Relaxed structures from a DFT study of self-trapped holes (a peroxide at charge +2) in amorphous In-Ga oxide (In:Ga = 1:2)

They can include metastable forms and reference structures, such as a clean host or a free molecule. Learned potentials proposed many of the starting structures, and made any amorphous part.

A periodic cell (Ga48In24O108, charge +2), relaxed in r2SCAN:
180
Lattice="13.0232 0 0 0 13.0232 0 0 0 13.0232" pbc="T T T"
In 10.159 5.242 0.022
O 0.464 7.189 0.139
O 2.257 10.377 0.115
Ga 9.265 8.152 0.516
O 9.584 10.017 0.536
Ga 11.31 10.64 0.459
O 9.318 3.382 0.587
O 8.422 6.393 0.648
O 2.944 1.064 0.697
O 0.506 2.266 0.67
O 12.002 4.422 0.748
Ga 2.648 12.208 0.725
Ga 7.483 3.463 0.975
O 8.986 12.521 1.035
In 3.543 4.824 1.122
In 2.191 8.372 1.09
Ga 0.446 5.668 1.223
O 11.116 1.331 1.304
O 6.75 1.794 1.33
In 5.091 10.673 1.401
O 6.839 9.528 1.484
In 5.928 7.575 1.64
O 0.923 12.705 1.586
Ga 8.149 10.914 1.684
Ga 11.992 2.934 1.999
O 6.568 12.177 1.963
Ga 1.716 1.661 2.083
O 5.178 5.651 2.052
O 2.159 6.259 2.054
O 4.15 8.755 2.133
O 11.567 11.042 2.21
O 3.483 11.615 2.27
O 9.357 8.325 2.444
O 2.766 3.438 2.599
O 7.672 4.114 2.725
O 1.278 9.427 2.71
In 10.136 12.971 2.715
Ga 6.799 0.776 2.941
O 12.892 5.297 3.014
O 9.947 5.651 3.082
O 0.276 2.323 3.164
In 0.406 11.458 3.199
O 6.891 6.966 3.411
O 2.726 0.976 3.509
O 10.768 2.962 3.505
Ga 6.214 5.05 3.475
Ga 8.732 7.002 3.498
In 10.6 9.591 3.534
O 8.938 11.065 3.455
O 8.486 0.928 3.728
Ga 3.937 2.328 3.746
Ga 9.272 3.99 3.695
In 1.761 4.98 3.835
Ga 11.522 6.099 3.922
O 11.826 7.883 3.934
Ga 3.724 9.121 3.936
O 5.293 0.888 4.014
O 1.798 8.884 3.981
Ga 3.491 12.347 4.007
O 5.211 3.609 4.063
O 11.552 12.947 4.311
O 4.536 10.704 4.403
O 1.831 11.694 4.629
O 12.386 10.291 4.652
In 12.232 1.985 4.905
Ga 0.078 8.562 5.121
O 4.373 7.976 5.19
O 3.166 5.309 5.262
O 8.697 7.215 5.337
O 8.828 4.347 5.427
O 6.277 5.38 5.444
O 0.614 4.041 5.549
O 0.978 6.9 5.56
In 6.492 7.51 5.581
O 10.064 9.92 5.646
In 8.203 11.029 5.585
In 9.011 1.265 5.747
O 3.525 2.571 5.664
Ga 4.627 4.348 5.75
Ga 11.352 11.61 5.703
O 11.25 5.717 5.761
O 6.718 9.603 5.95
Ga 5.097 11.06 6.12
O 3.818 12.599 6.093
In 5.343 1.287 6.227
O 0.78 1.401 6.154
O 7.296 2.179 6.22
O 6.506 12.322 6.231
O 10.783 2.084 6.442
Ga 1.832 2.856 6.39
Ga 12.962 5.551 6.422
In 2.958 7.055 6.42
O 9.679 12.395 6.401
Ga 9.455 5.95 6.515
In 1.702 12.616 6.477
Ga 7.291 4.006 6.587
O 12.787 11.748 6.833
O 12.378 8.543 6.923
Ga 10.57 8.923 7.125
O 5.445 3.607 7.24
O 4.202 5.988 7.663
O 6.579 7.564 7.718
O 8.435 4.942 7.817
O 9.762 7.431 7.832
O 2.28 8.537 7.838
O 4.915 10.146 7.781
O 7.887 10.965 7.928
Ga 6.725 9.431 7.984
O 2.11 3.366 8.094
O 5.51 0.811 8.217
Ga 11.063 1.865 8.241
O 0.242 5.816 8.185
O 10.575 10.347 8.316
Ga 6.696 12.397 8.33
In 0.392 7.912 8.596
Ga 9.498 11.92 8.626
Ga 12.657 12.084 8.606
O 1.282 12.949 8.658
O 11.129 0.081 8.804
In 3.924 4.19 8.831
Ga 3.593 9.354 8.84
O 8.246 0.311 8.916
O 12.322 3.099 8.855
Ga 5.474 6.648 8.863
Ga 0.836 4.262 9.208
O 9.795 2.633 9.41
Ga 8.578 4.572 9.656
O 7.348 9.158 9.721
O 12.853 10.602 9.712
In 8.984 7.824 9.823
O 4.513 8.002 9.756
Ga 5.131 0.91 9.981
O 7.336 3.289 10.03
O 2.339 5.123 9.953
O 5.751 11.962 9.954
O 5.325 5.288 10.081
Ga 11.106 10.134 10.143
Ga 8.203 1.654 10.21
O 4.502 2.71 10.233
O 3.024 10.431 10.228
Ga 1.739 0.559 10.291
O 7.837 6.188 10.331
Ga 11.278 3.57 10.367
O 10.968 8.317 10.37
O 9.683 11.24 10.501
O 0.638 7.936 10.636
O 3.529 0.282 10.744
O 12.87 4.63 10.892
O 10.022 4.818 10.905
O 1.485 2.282 11.008
Ga 4.438 11.349 11.092
Ga 5.823 3.8 11.168
O 6.438 1.288 11.282
Ga 7.185 9.822 11.445
In 1.177 10.405 11.352
In 1.71 6.253 11.484
Ga 4.624 8.061 11.591
O 1.036 12.53 11.648
O 9.052 0.97 11.761
O 11.647 2.35 11.787
Ga 12.152 7.911 11.907
O 8.228 8.343 11.95
O 5.331 9.75 11.858
In 3.332 2.174 12.033
Ga 7.359 6.301 12.132
Ga 9.34 12.141 12.133
Ga 0.372 3.385 12.211
O 7.57 11.431 12.245
O 12.377 9.71 12.337
O 3.1 7.518 12.417
O 7.004 4.431 12.504
O 11.222 12.179 12.482
O 5.783 7.087 12.622
O 4.47 3.733 12.66
Ga 10.146 1.946 12.843
O 4.588 12.056 12.839
In 6.538 0.139 12.986
In 12.747 0.444 12.988
O 1.621 4.675 12.997
O 10.816 7.226 12.969

A periodic cell (Ga48In24O108, charge +2), relaxed in HSE06:
180
Lattice="13.0232 0 0 0 13.0232 0 0 0 13.0232" pbc="T T T"
O 0.483 7.194 0.144
O 2.252 10.397 0.111
Ga 9.289 8.132 0.508
O 9.591 9.997 0.533
Ga 11.315 10.621 0.462
O 9.322 3.39 0.555
O 8.467 6.371 0.625
O 2.923 1.053 0.684
O 0.501 2.257 0.671
Ga 2.649 12.205 0.747
O 12.004 4.425 0.77
Ga 7.5 3.465 0.97
O 8.999 12.489 1.045
In 3.548 4.811 1.129
In 2.188 8.38 1.073
Ga 0.456 5.672 1.222
O 11.105 1.33 1.31
O 6.777 1.788 1.312
In 5.101 10.698 1.429
O 6.821 9.538 1.501
In 5.903 7.588 1.649
O 0.918 12.688 1.594
Ga 8.158 10.894 1.69
Ga 11.986 2.928 1.998
O 5.174 5.661 2.046
O 2.178 6.243 2.044
O 6.578 12.188 1.958
Ga 1.718 1.662 2.086
O 4.141 8.767 2.13
O 11.567 11.01 2.216
O 3.491 11.615 2.283
O 9.367 8.32 2.442
O 2.767 3.43 2.597
O 7.678 4.114 2.724
O 1.289 9.409 2.719
In 10.127 12.959 2.716
Ga 6.812 0.786 2.93
O 12.915 5.338 3.022
O 9.947 5.662 3.109
O 0.268 2.315 3.159
In 0.396 11.426 3.188
O 6.892 6.974 3.399
O 2.753 0.974 3.49
O 10.772 2.977 3.506
Ga 6.219 5.06 3.462
Ga 8.73 7.01 3.501
In 10.594 9.587 3.545
O 8.932 11.049 3.463
O 8.495 0.924 3.723
Ga 9.277 4.003 3.703
Ga 3.952 2.326 3.75
In 1.778 4.972 3.819
Ga 11.528 6.106 3.926
Ga 3.718 9.11 3.934
O 5.329 0.926 4.022
O 5.195 3.637 4.046
O 11.814 7.89 3.964
O 1.794 8.897 3.973
Ga 3.455 12.334 4.024
O 11.531 12.944 4.303
O 4.5 10.696 4.425
O 1.789 11.721 4.627
O 12.379 10.291 4.66
In 12.226 1.961 4.891
Ga 0.066 8.567 5.144
O 4.378 7.969 5.183
O 3.165 5.316 5.252
O 8.684 7.208 5.34
O 8.826 4.35 5.432
O 6.278 5.39 5.431
O 0.643 4.057 5.534
O 0.98 6.929 5.6
In 6.495 7.51 5.584
In 8.198 11.017 5.596
In 9.005 1.262 5.735
O 3.535 2.573 5.66
Ga 4.631 4.358 5.736
O 10.063 9.92 5.654
Ga 11.339 11.613 5.702
O 11.257 5.72 5.763
O 6.722 9.598 5.956
O 0.787 1.419 6.131
Ga 5.079 11.064 6.129
O 3.795 12.601 6.081
In 5.353 1.285 6.22
O 7.302 2.178 6.224
O 6.49 12.31 6.237
O 10.778 2.064 6.424
Ga 1.841 2.868 6.381
Ga 12.971 5.546 6.407
In 2.967 7.058 6.408
O 9.656 12.394 6.373
Ga 9.455 5.95 6.517
In 1.681 12.634 6.474
Ga 7.291 4.009 6.587
O 12.774 11.77 6.83
O 12.38 8.555 6.951
Ga 10.572 8.928 7.135
O 5.447 3.63 7.228
O 4.171 5.984 7.669
O 6.551 7.571 7.717
O 8.441 4.934 7.821
O 9.756 7.439 7.835
O 2.291 8.521 7.848
O 4.905 10.141 7.781
O 7.876 10.972 7.931
Ga 6.718 9.433 7.989
O 2.115 3.367 8.09
O 5.502 0.817 8.207
Ga 11.051 1.869 8.226
O 0.236 5.789 8.173
O 10.567 10.363 8.31
Ga 6.689 12.404 8.326
In 0.42 7.86 8.575
Ga 9.486 11.927 8.637
Ga 12.647 12.094 8.604
O 1.273 12.958 8.654
O 11.117 0.084 8.777
In 3.92 4.187 8.834
O 8.235 0.311 8.922
O 12.322 3.077 8.851
Ga 5.441 6.653 8.851
Ga 3.587 9.358 8.852
Ga 0.836 4.253 9.207
O 9.795 2.622 9.409
Ga 8.586 4.564 9.661
O 7.374 9.161 9.717
O 12.838 10.636 9.736
In 8.982 7.815 9.828
O 4.511 8.007 9.762
O 5.722 11.967 9.933
Ga 5.128 0.908 9.974
O 2.333 5.122 9.953
O 7.353 3.288 10.071
O 5.33 5.287 10.062
Ga 11.097 10.143 10.123
Ga 8.2 1.645 10.223
O 4.516 2.714 10.235
O 3.017 10.435 10.24
Ga 1.737 0.574 10.283
Ga 11.289 3.545 10.363
O 7.867 6.179 10.355
O 10.933 8.349 10.399
O 9.697 11.264 10.5
O 0.6 7.871 10.611
O 3.523 0.296 10.746
O 12.874 4.599 10.886
O 10.043 4.801 10.893
O 1.505 2.288 11.012
Ga 4.444 11.342 11.098
Ga 5.819 3.816 11.169
O 6.442 1.257 11.273
Ga 7.196 9.813 11.448
In 1.167 10.462 11.361
In 1.717 6.247 11.487
Ga 4.629 8.065 11.595
O 1.007 12.562 11.632
O 9.056 0.962 11.772
O 11.652 2.342 11.793
O 5.343 9.75 11.831
Ga 12.164 7.921 11.898
In 3.341 2.159 12.031
O 8.223 8.335 11.961
Ga 7.364 6.302 12.146
Ga 9.35 12.137 12.141
Ga 0.387 3.375 12.21
O 7.58 11.428 12.238
O 3.094 7.535 12.401
O 12.417 9.703 12.364
O 6.973 4.442 12.524
O 11.228 12.17 12.509
O 5.793 7.106 12.634
O 4.445 3.73 12.655
Ga 10.152 1.945 12.842
O 4.604 12.046 12.846
In 6.547 0.128 12.979
In 12.745 0.438 13.008
O 1.616 4.678 12.994
In 10.187 5.235 13.01
O 10.84 7.216 12.955

A periodic cell (Ga48In24O108, charge +1, net moment 1 μB), relaxed in r2SCAN:
180
Lattice="13.0232 0 0 0 13.0232 0 0 0 13.0232" pbc="T T T"
In 10.172 5.232 0.012
O 2.214 10.402 0.114
O 0.474 7.195 0.168
Ga 11.297 10.63 0.428
Ga 9.269 8.139 0.523
O 9.577 10.008 0.522
O 9.315 3.373 0.574
O 8.449 6.372 0.643
O 2.954 1.082 0.704
O 0.503 2.238 0.672
O 12.009 4.407 0.746
Ga 2.692 12.224 0.68
Ga 7.482 3.455 0.974
O 8.977 12.497 1.027
In 2.234 8.378 1.115
In 3.537 4.78 1.152
Ga 0.456 5.666 1.237
O 11.102 1.327 1.303
O 6.727 1.789 1.32
O 6.868 9.521 1.482
In 5.089 10.644 1.516
O 0.95 12.667 1.583
In 5.871 7.573 1.669
Ga 8.16 10.89 1.692
Ga 11.979 2.928 2.005
O 5.189 5.603 2.05
O 6.561 12.171 1.969
Ga 1.692 1.612 2.104
O 2.173 6.207 2.066
O 4.183 8.764 2.111
O 11.666 10.975 2.163
O 3.472 11.668 2.261
O 9.399 8.334 2.449
O 2.744 3.415 2.63
O 7.689 4.112 2.721
In 10.102 12.992 2.704
Ga 6.763 0.776 2.933
O 1.677 9.248 2.906
O 12.871 5.311 3.018
In 0.633 11.103 2.987
O 9.976 5.708 3.108
O 0.249 2.298 3.163
O 6.9 6.952 3.387
O 10.753 2.98 3.498
Ga 6.218 5.022 3.477
Ga 8.731 7.037 3.513
In 10.649 9.607 3.537
O 8.964 11.066 3.452
O 2.68 0.961 3.561
O 8.437 0.924 3.708
Ga 9.293 4.045 3.693
Ga 3.892 2.333 3.779
In 1.739 5.011 3.862
Ga 11.558 6.204 3.94
O 5.242 0.846 4.004
O 11.936 7.972 3.986
Ga 3.331 9.224 3.969
Ga 3.569 12.376 4.008
O 5.219 3.569 4.079
O 4.5 10.68 4.348
O 11.289 0.076 4.42
O 12.392 10.402 4.6
O 1.847 11.657 4.568
In 12.222 2.033 4.928
O 4.29 7.954 5.012
Ga 0.203 8.709 5.219
O 3.133 5.264 5.304
O 8.658 7.254 5.344
O 8.81 4.39 5.415
O 6.259 5.386 5.424
O 0.973 6.86 5.496
In 6.393 7.532 5.506
O 1.975 9.438 5.456
O 0.573 4.003 5.561
O 10.08 9.93 5.643
In 8.199 11.01 5.598
In 9.066 1.229 5.696
O 3.528 2.549 5.692
Ga 11.346 11.655 5.668
Ga 4.63 4.358 5.763
O 11.235 5.753 5.756
O 6.678 9.605 5.916
O 0.787 1.364 6.128
Ga 5.074 10.991 6.074
O 3.798 12.571 6.086
In 5.361 1.276 6.226
O 7.336 2.149 6.201
O 6.47 12.291 6.224
Ga 1.823 2.83 6.393
Ga 12.951 5.556 6.405
In 2.95 7.112 6.368
O 10.765 2.131 6.467
Ga 9.426 5.977 6.505
O 9.648 12.373 6.482
In 1.692 12.563 6.453
Ga 7.306 3.98 6.578
O 12.77 11.756 6.824
O 12.382 8.536 6.951
Ga 10.578 8.922 7.118
O 5.47 3.59 7.229
O 4.197 5.975 7.618
O 6.55 7.553 7.662
O 8.431 4.931 7.815
O 9.753 7.432 7.822
O 4.883 10.093 7.759
O 7.856 10.931 7.92
O 2.285 8.368 7.987
Ga 6.701 9.401 7.978
O 2.096 3.343 8.099
O 5.513 0.81 8.217
O 0.201 5.781 8.18
Ga 11.043 1.857 8.253
O 10.564 10.327 8.326
Ga 6.675 12.373 8.316
In 0.354 7.862 8.629
Ga 9.492 11.904 8.599
Ga 12.651 12.079 8.602
O 1.281 12.938 8.648
O 11.125 0.075 8.813
In 3.91 4.188 8.814
Ga 5.462 6.631 8.824
O 8.224 0.271 8.94
O 12.317 3.071 8.872
Ga 3.585 9.309 8.858
Ga 0.824 4.248 9.211
O 9.777 2.621 9.423
Ga 8.569 4.553 9.653
O 7.35 9.125 9.71
O 12.856 10.588 9.692
In 8.991 7.802 9.817
O 4.554 7.981 9.762
O 2.328 5.111 9.95
O 5.71 11.946 9.931
Ga 5.109 0.889 9.98
O 7.325 3.272 10.036
O 5.321 5.274 10.052
Ga 11.114 10.111 10.149
Ga 8.178 1.631 10.212
O 4.494 2.703 10.221
O 3.024 10.408 10.235
Ga 1.724 0.564 10.279
O 7.835 6.171 10.334
O 10.982 8.282 10.344
Ga 11.273 3.562 10.37
O 9.687 11.219 10.498
O 0.631 7.898 10.662
O 3.507 0.286 10.761
O 12.86 4.623 10.898
O 10.019 4.814 10.899
O 1.469 2.287 11.001
Ga 4.449 11.299 11.103
Ga 5.81 3.8 11.159
O 6.419 1.259 11.282
In 1.17 10.411 11.34
Ga 7.196 9.797 11.439
In 1.724 6.237 11.499
Ga 4.642 8.03 11.597
O 1.003 12.536 11.623
O 9.038 0.96 11.762
O 11.639 2.346 11.788
O 5.348 9.721 11.831
Ga 12.163 7.891 11.909
O 8.243 8.324 11.945
In 3.314 2.182 12.021
Ga 7.367 6.289 12.141
Ga 9.327 12.13 12.114
Ga 0.355 3.375 12.223
O 7.561 11.427 12.208
O 12.333 9.714 12.265
O 3.103 7.517 12.415
O 6.996 4.419 12.501
O 11.206 12.187 12.48
O 4.452 3.743 12.642
O 5.795 7.071 12.642
Ga 10.142 1.934 12.834
O 4.585 12.007 12.851
In 6.516 0.108 12.987
In 12.747 0.413 13.015
O 1.614 4.657 13
O 10.826 7.219 12.97

A periodic cell (Ga48In24O108, charge +1, net moment 1 μB), relaxed in HSE06:
180
Lattice="13.0232 0 0 0 13.0232 0 0 0 13.0232" pbc="T T T"
In 12.756 0.408 0.017
O 2.185 10.418 0.107
O 0.487 7.219 0.173
Ga 11.313 10.597 0.419
O 9.313 3.381 0.541
Ga 9.292 8.125 0.518
O 9.588 9.996 0.523
O 8.486 6.357 0.621
O 2.932 1.07 0.684
O 0.495 2.236 0.671
Ga 2.693 12.218 0.701
O 12.005 4.419 0.764
Ga 7.494 3.457 0.971
O 8.992 12.478 1.046
In 2.239 8.388 1.107
In 3.539 4.774 1.155
Ga 0.458 5.683 1.232
O 11.091 1.338 1.31
O 6.749 1.785 1.308
O 6.866 9.536 1.497
In 5.108 10.666 1.539
O 0.95 12.659 1.597
In 5.861 7.586 1.67
Ga 8.182 10.874 1.704
Ga 11.971 2.933 2.003
O 5.182 5.619 2.042
O 6.572 12.186 1.965
Ga 1.69 1.611 2.102
O 2.182 6.195 2.056
O 4.194 8.781 2.096
O 11.745 10.823 2.141
O 3.489 11.67 2.268
O 9.403 8.328 2.45
O 2.747 3.415 2.622
In 10.062 0.014 2.718
O 7.69 4.119 2.718
Ga 6.76 0.788 2.928
O 1.714 9.249 2.907
O 12.887 5.349 3.023
In 0.635 11.085 3.009
O 9.968 5.714 3.141
O 0.245 2.309 3.158
O 6.894 6.965 3.377
O 2.704 0.971 3.536
O 10.749 2.987 3.498
Ga 6.215 5.035 3.464
Ga 8.724 7.044 3.517
In 10.654 9.598 3.539
O 8.982 11.064 3.456
O 8.426 0.943 3.725
Ga 9.288 4.051 3.705
Ga 3.904 2.333 3.776
In 1.745 4.986 3.839
O 5.262 0.872 4.015
Ga 11.555 6.199 3.952
O 11.916 7.964 4.026
Ga 3.342 9.225 3.958
Ga 3.524 12.368 4.021
O 5.208 3.59 4.061
O 11.311 0.052 4.372
O 4.483 10.682 4.362
O 12.379 10.392 4.618
O 1.829 11.66 4.57
In 12.213 1.996 4.907
O 4.273 7.97 5.025
O 3.134 5.273 5.275
O 8.634 7.24 5.346
Ga 0.16 8.704 5.259
O 8.798 4.385 5.425
O 6.244 5.401 5.408
O 0.597 4.018 5.547
O 0.969 6.887 5.546
In 6.388 7.536 5.507
O 1.94 9.454 5.469
In 8.203 10.992 5.612
In 9.03 1.228 5.719
O 3.532 2.555 5.686
Ga 4.626 4.36 5.744
O 10.073 9.918 5.653
Ga 11.331 11.657 5.655
O 11.235 5.745 5.767
O 6.68 9.605 5.919
O 0.792 1.378 6.103
Ga 5.069 10.998 6.08
O 3.784 12.578 6.08
In 5.353 1.264 6.222
O 7.318 2.154 6.214
O 6.466 12.283 6.236
O 10.761 2.091 6.447
Ga 1.826 2.838 6.385
Ga 12.955 5.547 6.398
In 2.951 7.09 6.362
O 9.633 12.372 6.437
In 1.672 12.573 6.433
Ga 9.417 5.977 6.509
Ga 7.292 3.987 6.583
O 12.752 11.786 6.81
O 12.37 8.543 6.992
Ga 10.567 8.93 7.142
O 5.461 3.618 7.22
O 4.162 5.967 7.626
O 6.512 7.562 7.66
O 8.427 4.925 7.821
O 9.73 7.439 7.821
O 4.88 10.097 7.761
O 7.856 10.934 7.926
O 2.296 8.371 7.97
Ga 6.696 9.405 7.985
O 2.099 3.347 8.092
O 5.52 0.82 8.211
Ga 11.037 1.851 8.241
O 0.203 5.76 8.172
O 10.562 10.335 8.343
Ga 6.678 12.38 8.311
In 0.385 7.822 8.611
Ga 9.492 11.893 8.641
Ga 12.646 12.081 8.59
O 1.272 12.947 8.636
O 11.118 0.07 8.794
In 3.906 4.18 8.819
Ga 5.426 6.636 8.813
O 8.227 0.263 8.948
O 12.315 3.055 8.861
Ga 3.581 9.315 8.859
Ga 0.825 4.241 9.211
O 9.778 2.607 9.418
Ga 8.572 4.547 9.658
O 7.371 9.127 9.709
O 12.869 10.598 9.68
In 8.99 7.796 9.822
O 4.541 7.983 9.767
O 5.691 11.952 9.911
Ga 5.111 0.886 9.974
O 2.328 5.105 9.954
O 5.328 5.272 10.033
O 7.343 3.268 10.077
Ga 8.181 1.619 10.226
O 4.51 2.705 10.224
Ga 11.139 10.102 10.165
O 3.026 10.409 10.243
Ga 1.72 0.578 10.264
O 10.963 8.28 10.338
Ga 11.28 3.541 10.361
O 7.862 6.165 10.357
O 9.726 11.228 10.52
O 0.609 7.827 10.636
O 3.502 0.3 10.753
O 12.861 4.597 10.887
O 10.034 4.797 10.886
O 1.486 2.293 11.001
Ga 4.46 11.294 11.103
Ga 5.806 3.814 11.16
O 6.426 1.227 11.277
In 1.167 10.467 11.33
Ga 7.212 9.792 11.444
In 1.741 6.233 11.503
Ga 4.648 8.037 11.598
O 0.97 12.565 11.599
O 9.05 0.951 11.771
O 11.643 2.348 11.792
O 5.364 9.722 11.804
Ga 12.171 7.883 11.883
In 3.321 2.168 12.015
O 8.248 8.323 11.954
Ga 9.344 12.126 12.134
Ga 0.366 3.369 12.217
Ga 7.372 6.289 12.152
O 12.312 9.721 12.186
O 7.576 11.428 12.203
O 3.104 7.531 12.407
O 6.963 4.43 12.521
O 11.216 12.186 12.535
O 4.421 3.744 12.635
O 5.81 7.094 12.648
Ga 10.151 1.938 12.83
O 4.594 11.995 12.852
In 6.524 0.096 12.984
O 1.601 4.67 12.993
In 10.191 5.225 13.002
O 10.846 7.211 12.953
